Relaxed crystal structures

Pd8Se (I4/mmm), relaxed in r2SCAN:
{"group": "I4/mmm", "cell": {"a": 8.33, "c": 3.933}, "sites": [["Pd", "8h", 0.3324, 0.3324, 0], ["Pd", "8i", 0.3336, 0, 0], ["Se", "2a", 0, 0, 0]]}

Pd2Se3 (Pmmn), relaxed in r2SCAN:
{"group": "Pmmn", "origin": 2, "cell": {"a": 5.93, "b": 6.06, "c": 6.932}, "sites": [["Pd", "4c", 0, 0, 0], ["Se", "2a", 0.25, 0.25, 0.1965], ["Se", "4e", 0.25, 0.0538, 0.7235]]}

PdSe2 (C2/c), relaxed in r2SCAN:
{"group": "C2/c", "cell": {"a": 10.951, "b": 4.183, "c": 6.712, "beta": 124.91}, "sites": [["Pd", "4c", 0.25, 0.25, 0], ["Se", "8f", 0.109, 0.1624, 0.556]]}
